Relaxed structures: amorphous La55Ti19Mg17Y9 oxide

A learned potential made each cell by melting and quenching, and DFT then relaxed it at 0 K.

A cell of the glass, with its volume free (La22Mg7O60Ti7Y4), relaxed in r2SCAN+rVV10:
100
Lattice="11.367 0 0 0 11.367 0 0 0 11.367" pbc="T T T"
O 2.328 10.592 0.034
La 3.294 8.337 0.284
La 9.08 0.422 0.564
O 8.959 2.84 0.751
O 0.78 3.742 0.933
O 6.836 4.683 0.999
O 7.319 9.472 0.976
La 6.734 7.02 1.25
O 10.277 9.79 1.189
O 2.933 5.147 1.324
O 4.518 2.922 1.468
Ti 2.466 3.187 1.485
O 9.192 6.963 1.545
O 2.45 1.324 1.701
Mg 10.594 3.09 1.831
La 0.986 10.766 2.047
La 6.804 2.578 2.12
O 4.858 8.826 2.12
O 5.196 0.3 2.231
O 10.715 1.195 2.251
La 0.85 6.35 2.257
O 1.89 8.464 2.301
Ti 6.152 10.095 2.322
O 8.013 0.268 2.576
La 9.137 9.082 2.999
Mg 9.323 5.824 3.139
O 10.684 4.444 3.259
O 2.353 3.326 3.412
O 10.521 7.297 3.751
O 6.817 9.286 3.848
La 3.687 1.29 3.855
La 4.053 4.911 3.953
O 7.649 5.75 4.066
O 2.26 10.813 4.089
Y 9.586 0.993 4.171
O 5.534 2.873 4.224
O 2.042 6.195 4.159
O 8.142 2.75 4.311
La 2.99 8.535 4.328
O 10.597 10.354 4.339
O 4.698 6.99 4.986
La 0.725 4.09 5.154
Mg 6.626 6.924 5.181
Ti 6.791 1.864 5.367
O 7.961 0.436 5.647
O 5.36 0.605 5.584
O 10.972 1.897 5.718
Y 8.274 4.506 5.823
La 10.475 7.868 5.885
La 0.895 11.085 6.046
O 3.083 4.408 6.093
O 8.061 7.978 6.101
O 10.343 5.401 6.168
O 1.431 8.653 6.238
La 6.673 9.952 6.188
O 2.811 1.293 6.35
O 4.154 9.973 6.725
O 6.432 5.559 6.763
O 7.128 2.828 6.851
Ti 4.238 0.477 7.2
La 3.792 6.499 7.256
O 10.348 9.922 7.254
Mg 10.619 2.033 7.71
Mg 5.812 3.981 7.864
O 4.857 2.089 8.043
La 2.663 3.051 8.032
O 0.252 3.668 7.999
O 5.694 8.255 7.981
O 8.802 4.737 8.182
Ti 10.552 5.272 8.184
O 1.351 6.028 8.217
O 0.431 0.611 8.327
La 7.642 7.024 8.298
O 10.158 7.185 8.33
O 6.019 10.99 8.299
La 0.997 8.246 8.569
O 4.167 4.814 8.692
Ti 4.532 9.531 8.695
O 9.213 1.13 8.822
Ti 10.047 10.755 8.785
O 3.284 11.262 8.807
Y 7.02 1.524 8.89
O 3.232 8.255 9.038
O 6.69 3.606 9.639
O 8.636 9.833 9.68
Mg 1.522 11.2 9.73
O 11.305 9.971 9.908
O 10.517 5.184 10.133
La 1.408 5.03 10.429
O 7.911 6.685 10.53
O 4.953 9.791 10.496
Mg 6.846 10.173 10.468
O 2.863 2.907 10.627
Y 8.434 4.464 10.684
O 6.787 0.766 10.963
La 4.841 4.503 11.018
La 9.97 7.964 10.971
O 1.015 7.242 11.062
O 4.957 6.753 11.293
La 4.121 0.761 11.359

A cell of the glass, with its volume free (La21Mg7O59Ti8Y3), relaxed in r2SCAN+rVV10:
98
Lattice="11.2469 0 0 0 11.2469 0 0 0 11.2469" pbc="T T T"
O 4.05 3.189 0.199
O 4.063 0.559 0.35
O 9.289 4.87 0.414
La 2.001 6.65 0.564
Ti 10.006 8.758 0.71
O 2.939 8.895 0.727
La 1.733 10.883 0.762
La 6.348 6.977 0.871
La 6.174 10.94 0.93
O 9.835 2.346 0.975
O 0.681 4.452 1.087
La 7.555 3.291 1.175
O 2.056 2.018 1.308
O 10.513 10.504 1.304
O 8.633 7.934 1.559
Ti 3.985 2.041 1.811
O 0.13 8.004 1.994
La 10.199 5.998 2.304
O 5.835 8.917 2.261
O 7.707 0.786 2.373
O 5.568 2.913 2.365
Mg 1.314 3.391 2.733
O 6.683 5.531 2.678
O 3.071 6.455 2.737
O 4.403 0.559 2.892
La 9.986 0.801 3.037
O 1.657 10.637 3.04
La 3.526 8.929 3.182
O 3.159 3.004 3.355
O 8.844 4.156 3.382
Mg 0.285 9.258 3.471
La 4.582 4.855 3.666
O 0.501 4.942 3.841
O 0.479 2.057 3.939
La 7.593 8.862 3.953
O 8.911 6.852 4.092
La 6.559 1.689 4.243
Ti 7.761 5.331 4.297
O 9.856 9.913 4.299
Y 2.662 0.937 4.444
Mg 1.764 6.288 4.538
O 1.531 8.223 4.509
Y 10.412 3.53 5.036
O 6.441 4.098 5.044
O 6.334 6.94 5.007
O 8.952 1.73 5.066
O 6.85 10.783 5.103
O 3.535 10.119 5.274
O 3.66 6.35 5.617
O 4.627 1.653 5.718
O 8.781 5.099 6.039
La 9.946 7.377 6.207
O 0.866 6.459 6.419
Ti 5.263 6.728 6.442
La 9.103 11.027 6.423
O 2.221 1.401 6.586
La 2.281 8.546 6.643
O 8.16 8.805 6.619
Mg 7.184 4.237 6.832
La 5.297 10.672 6.805
O 0.005 3.321 6.968
Ti 3.733 2.252 7.257
O 3.51 3.998 7.45
O 4.834 8.261 7.37
O 0.156 9.395 7.445
O 6.009 5.569 7.666
La 1.272 4.879 7.969
O 7.43 11.144 8
Mg 9.828 2.905 8.163
O 5.191 1.622 8.319
O 7.922 3.308 8.336
La 1.081 0.499 8.37
O 10.02 0.981 8.356
O 3.197 10.441 8.54
O 9.7 7.524 8.556
Mg 7.057 1.617 8.874
Y 7.678 9.048 8.858
O 1.709 7.594 9.043
O 2.84 1.942 9.25
Ti 0.079 8.443 9.195
O 10.489 4.264 9.452
La 8.459 5.603 9.516
Mg 4.285 0.507 9.668
La 4.763 4.622 9.663
La 4.088 8.569 9.752
O 6.876 7.384 9.912
O 5.705 10.139 9.937
O 0.383 10.073 10.073
O 2.231 4.576 10.151
O 0.501 2.091 10.426
La 9.571 0.531 10.625
O 8.856 9.593 10.62
O 7.369 1.435 10.799
Ti 2.296 2.853 10.777
O 6.671 4.801 10.894
O 4.218 6.505 10.922
O 10.878 7.508 10.851
Ti 10.711 3.663 11.232

A cell of the glass, with its volume free (La22Mg6O59Ti7Y4), relaxed in r2SCAN+rVV10:
98
Lattice="11.2806 0 0 0 11.2806 0 0 0 11.2806" pbc="T T T"
Mg 4.672 2.902 0.249
O 5.241 7.343 0.246
O 6.088 4.533 0.545
La 3.623 8.936 0.457
Mg 1.554 6.304 0.61
O 2.652 2.648 0.668
O 6.558 10.034 0.74
La 9.598 6.01 0.752
La 0.06 2.507 0.855
La 10.966 9.345 0.974
O 3.466 5.606 1.166
O 0.7 0.213 1.289
O 7.883 7.739 1.254
O 3.662 10.977 1.446
O 0.44 4.851 1.522
O 1.773 8.144 1.506
Mg 5.562 0.417 1.62
O 7.416 1.309 1.557
Ti 7.508 9.287 2.186
La 7.306 3.414 2.283
La 5.809 6.519 2.286
O 4.904 2.233 2.383
O 9.658 2.598 2.514
O 9.102 10.01 2.464
La 3.038 3.852 2.659
O 10.672 7.399 2.917
O 4.238 8.268 2.99
La 2.028 0.276 3.183
Mg 10.806 4.034 3.188
O 8.964 5.219 3.214
O 1.127 2.659 3.285
O 6.376 10.724 3.342
La 8.807 0.75 3.68
O 5.31 4.76 3.702
La 1.87 7.636 3.701
O 6.83 8.242 3.694
Ti 5.18 9.434 4.081
Ti 10.068 6.419 4.345
O 10.951 0.333 4.359
O 3.999 10.769 4.442
O 7.322 2.478 4.472
O 2.809 5.539 4.556
O 1.593 9.68 4.623
La 5.231 1.483 4.876
O 11.042 4.86 4.923
Ti 4.5 5.127 5.413
O 0.109 7.358 5.48
O 2.87 1.616 5.594
La 0.569 2.131 5.597
O 8.695 6.779 5.554
Mg 6.992 7.711 5.627
La 10.822 9.738 5.733
La 7.752 4.296 5.844
O 5.337 8.935 5.865
O 5.855 6.196 6.003
O 5.003 3.519 6.08
O 8.267 11.14 6.171
O 9.523 2.536 6.387
Y 1.342 5.71 6.469
La 2.958 10.563 6.678
O 0.678 0.067 7.029
O 5.29 0.172 7.069
O 3.517 5.496 7.073
Mg 6.79 10.124 7.069
Ti 8.381 1.413 7.261
O 1.285 3.617 7.32
O 2.564 8.193 7.367
Y 4.62 7.405 7.612
O 7.188 8.268 7.618
O 7.075 2.579 7.698
La 3.479 3.094 7.857
O 8.713 4.82 7.86
La 9.337 7.09 7.924
O 10.743 9.007 8.059
O 0.158 6.005 8.285
O 3.398 0.844 8.635
La 10.597 3.581 8.709
O 9.367 1.277 8.776
Ti 5.171 0.069 9
O 6.999 10.852 8.952
Y 1.153 7.892 9.107
Y 11.008 11.006 9.056
O 5.556 6.345 9.273
O 4.616 9.64 9.381
La 7.14 4.518 9.597
O 0.52 1.759 9.928
O 4.294 4.065 9.917
O 8.327 6.543 10.022
O 2.822 6.79 10.199
La 6.935 8.409 10.188
O 1.348 9.863 10.204
O 5.327 1.172 10.603
O 9.559 10.296 10.647
Ti 4.293 5.795 10.671
La 2.508 0.674 10.805
La 7.997 0.66 10.752
O 9.276 3.78 10.802
O 11.235 7.216 10.996

A cell of the glass, with its volume free (La21Mg7O59Ti8Y3), relaxed in r2SCAN+rVV10:
98
Lattice="11.4636 0 0 0 11.4636 0 0 0 11.4636" pbc="T T T"
La 1.205 10.489 0.015
O 10.688 3.877 0.07
La 7.517 5.926 0.448
La 1.693 4.81 0.805
Mg 7.136 9.497 0.778
O 0.499 1.276 0.926
O 10.577 9.446 0.943
O 5.596 1.673 0.95
O 3.238 11.258 1.029
O 7.617 3.656 1.082
O 5.269 9.158 1.223
O 3.154 3.169 1.516
O 5.493 5.66 1.624
La 9.837 0.096 1.748
O 7.816 7.93 1.717
Y 10.286 7.446 1.833
Y 9.663 3.568 2.07
O 7.692 10.83 2.093
O 9.121 5.593 2.177
O 0.848 6.59 2.379
La 5.231 11.37 2.492
La 5.437 3.441 2.569
O 0.321 3.943 2.555
La 5.163 7.476 2.912
La 1.725 1.944 3.136
O 9.687 1.774 3.403
Ti 0.684 5.432 3.793
O 0.712 11.206 3.807
O 3.711 1.262 3.905
O 6.346 1.593 3.921
La 8.071 9.273 3.886
O 2.237 4.549 4.041
Mg 8.602 5.854 4.002
O 9.677 7.586 4.006
O 5.852 9.487 4.105
O 7.622 4.076 4.317
Mg 8.103 2.058 4.562
O 10.408 4.962 4.663
O 6.807 6.639 4.674
O 4.908 4.623 4.76
O 3.767 7.562 4.943
La 1.952 9.335 5.107
O 1.08 6.61 5.3
O 8.315 11.425 5.283
La 10.787 0.423 5.477
Ti 6.505 4.951 5.501
La 5.059 0.976 5.73
O 0.481 2.564 5.667
Y 3.107 5.602 5.659
Ti 10.579 3.71 6.017
O 11.141 9.442 5.988
O 3.738 10.397 6
La 10.359 7.179 6.232
O 9.222 2.496 6.263
O 8.063 8.88 6.348
La 5.524 8.458 6.379
O 8.424 5.55 6.743
O 6.261 3.106 6.808
Ti 8.062 10.597 6.862
O 0.938 0.004 7.25
O 5.761 5.596 7.332
O 6.258 10.696 7.348
O 11.235 4.591 7.431
O 3.855 1.927 7.629
O 1.74 8.967 7.587
Mg 7.966 2.653 7.744
O 3.182 4.58 7.664
O 9.672 10.796 7.693
Ti 0.105 9.858 7.833
Ti 4.744 3.562 7.953
La 1.474 2.37 8.056
Ti 7.416 5.574 8.248
O 4.404 8.414 8.3
La 3.354 10.668 8.337
O 10.851 7.886 8.383
O 7.816 1.032 8.8
La 2.565 7.281 9.004
O 10.866 2.059 9.137
O 8.034 4.089 9.181
Mg 6.57 11.009 9.274
Mg 9.685 0.477 9.352
O 7.75 6.894 9.382
La 10.659 5.314 9.632
O 11.119 10.376 9.642
O 5.161 3.349 9.667
O 2.029 0.543 9.796
La 9.459 8.693 10.093
O 4.886 11.287 10.078
O 1.497 3.155 10.401
O 1.216 6.035 10.376
O 2.691 9.053 10.463
O 7.723 10.094 10.5
La 7.232 2.215 10.87
Ti 11.359 2.281 10.921
La 3.587 1.755 11.078
O 9.512 1.323 11.295
O 9.813 6.735 11.256
Mg 4.206 9.922 11.317

A cell of the glass, with its volume free (La22Mg7O60Ti7Y4), relaxed in r2SCAN+rVV10:
100
Lattice="11.3567 0 0 0 11.3567 0 0 0 11.3567" pbc="T T T"
O 4.24 9.804 0.116
O 3.624 6.853 0.246
O 10.99 6.554 0.418
O 1.649 8.626 0.403
La 8.54 6.515 0.549
O 6.369 5.28 0.609
O 6.362 8.056 0.602
La 1.521 0.188 0.746
La 11.21 3.704 0.715
O 6.966 10.723 0.732
La 3.922 3.663 0.779
Ti 11.144 8.383 1.039
Ti 3.377 8.474 1.035
O 8.783 3.978 1.143
O 9.238 8.616 1.187
O 11.076 10.278 1.402
La 4.945 0.403 1.812
Y 7.427 9.195 2.338
O 3.273 2.082 2.357
O 6.091 2.733 2.383
Ti 7.902 3.069 2.493
O 2.967 10.666 2.54
La 5.591 6.25 2.602
O 8.743 1.495 2.706
O 0.244 7.879 2.741
O 0.467 1.114 2.767
O 3.62 4.94 2.777
O 3.835 7.948 2.768
O 0.076 4.507 2.957
O 7.768 7.072 3.101
La 1.949 6.348 3.51
O 5.902 10.432 3.485
Mg 2.231 0.95 3.62
La 10.896 10.074 3.872
O 8.544 3.855 4.024
La 9.986 5.983 4.032
O 8.563 9.79 4.068
La 10.741 2.343 4.198
La 4.253 3.249 4.41
La 7.581 0.479 4.688
La 3.897 9.643 4.692
O 5.638 5.472 4.871
O 3.808 0.928 5.058
O 1.586 2.332 5.15
O 1.533 10.859 5.099
O 10.453 8.157 5.192
O 0.599 5.75 5.408
O 2.635 7.716 5.402
O 9.834 0.516 5.508
O 6.145 2.253 5.456
La 7.915 7.937 5.586
Mg 1.396 4.108 6.109
La 7.202 4.199 6.24
O 8.974 5.783 6.19
O 5.722 8.598 6.154
Ti 2.315 0.672 6.277
O 3.307 4.373 6.304
Mg 5.195 0.858 6.618
Y 0.692 7.756 6.559
La 4.419 6.544 6.681
O 7.006 0.055 6.97
Mg 9.667 10.605 7.102
O 3.635 10.826 7.056
O 8.518 9.015 7.432
O 0.087 9.859 7.404
O 1.849 1.583 7.777
O 8.595 3.146 7.934
O 0.577 4.096 7.859
O 6.09 5.421 7.882
Mg 6.629 9.65 7.899
Y 10.027 5.205 8.124
Mg 7.945 1.262 8.228
O 4.821 1.918 8.161
O 11.045 7.098 8.442
La 3.16 3.575 8.562
O 2.071 8.463 8.714
O 9.564 0.32 8.77
O 3.39 5.878 8.84
La 11.14 2.032 8.873
Mg 9.235 8.127 9.064
Ti 0.617 9.551 9.082
Y 3.63 10.093 9.133
O 5.342 8.543 9.172
O 5.633 11.017 9.481
O 8.403 6.328 9.62
Ti 5.396 1.551 9.832
O 1.588 10.922 9.754
O 7.855 9.375 9.949
O 10.163 4.013 10.04
La 5.466 6.36 9.978
O 7.281 1.62 10.088
La 1.56 6.491 10.149
O 5.249 3.515 10.158
La 7.735 3.838 10.208
O 10.626 9.122 10.262
Ti 6.27 9.535 10.754
O 1.955 4.118 10.879
O 4.021 1.334 11.052
La 9.266 11.034 11.132
O 11.077 1.47 11.151

A cell of the glass, with its volume free (La22Mg6O61Ti8Y4), relaxed in r2SCAN+rVV10:
101
Lattice="11.4325 0 0 0 11.4325 0 0 0 11.4325" pbc="T T T"
La 7.38 8.411 0.267
O 5.134 0.43 0.404
O 5.043 6.258 0.423
O 2.467 10.629 0.432
La 0.178 3.408 0.735
La 3.94 4.087 0.652
O 10.665 10.388 0.927
O 6.832 3.637 0.974
O 0.206 5.867 1.046
Ti 4.426 10.072 1.029
La 8.7 0.683 1.126
O 3.29 8.423 1.196
O 2.147 2.199 1.307
Ti 9.866 6.2 1.332
O 9.41 4.395 1.534
Y 0.823 0.209 1.833
O 5.723 8.888 1.833
O 8.171 9.998 1.796
O 7.829 6.411 1.859
La 1.102 8.038 1.852
Mg 5.119 1.146 2.249
O 10.527 1.642 2.184
Ti 7.429 4.707 2.444
O 2.985 5.036 2.508
O 10.217 7.55 2.571
Mg 9.935 9.519 2.603
La 4.459 6.987 2.722
O 4.353 10.854 2.793
O 6.947 1.075 2.987
O 4.172 2.594 3.07
O 0.625 3.764 3.068
Ti 2.309 2.723 3.184
O 0.529 9.93 3.223
O 5.915 5.107 3.332
La 6.672 9.869 3.69
O 1.716 1.138 3.868
Mg 1.563 5.339 3.911
Y 10.233 3.013 3.95
O 2.137 7.354 4.009
O 8.493 4.366 4.067
O 8.929 9.281 4.35
O 5.12 8.363 4.545
La 2.884 10.006 4.481
O 9.147 1.174 4.83
Ti 7.346 1.345 4.762
La 9.303 7.011 4.771
O 2.364 3.664 4.914
La 4.67 3.962 5.086
O 0.031 5.661 5.291
O 6.499 11.425 5.542
O 6.582 2.671 5.767
La 10.239 10.581 5.848
O 1.063 10.284 6.034
O 10.4 3.232 6.246
La 1.903 1.75 6.336
O 3.474 11.416 6.341
O 7.622 6.552 6.405
La 1.189 7.648 6.361
O 10.253 8.25 6.537
O 3.185 8.814 6.617
La 8.14 4.241 6.692
La 5.201 7.579 6.737
Mg 5.174 0.924 6.834
O 4.369 5.446 6.757
Ti 0.037 4.686 6.94
O 3.965 2.585 7.089
Ti 2.278 10.307 7.619
O 10.092 5.464 7.845
O 1.417 5.809 7.756
O 1.031 3.313 7.923
O 6.669 9.038 7.972
O 9.722 11.31 7.988
La 8.582 7.811 8.241
O 1.284 0.372 8.274
O 6.159 0.381 8.51
Y 3.244 4.343 8.453
O 1.295 8.982 8.532
O 8.001 3.291 8.721
La 10.372 2.06 8.881
Mg 8.027 11.066 8.917
Mg 5.405 10.091 9.038
O 3.995 7.098 9.125
O 3.499 10.442 9.057
O 5.36 4.584 9.688
O 7.098 6.714 9.799
La 6.13 2.06 9.998
La 0.363 6.046 9.955
O 8.753 9.484 9.971
O 3.873 2.617 10.071
Ti 5.325 6.317 10.088
La 11.032 10.139 10.108
La 2.513 0.927 10.312
O 10.4 3.968 10.27
Y 2.905 8.646 10.294
O 8.36 1.04 10.358
La 8.202 4.643 10.6
O 2.182 4.773 10.562
O 0.122 1.169 10.801
O 5.189 9.275 10.802
O 0.846 8.148 10.942
O 9.496 6.703 11.05
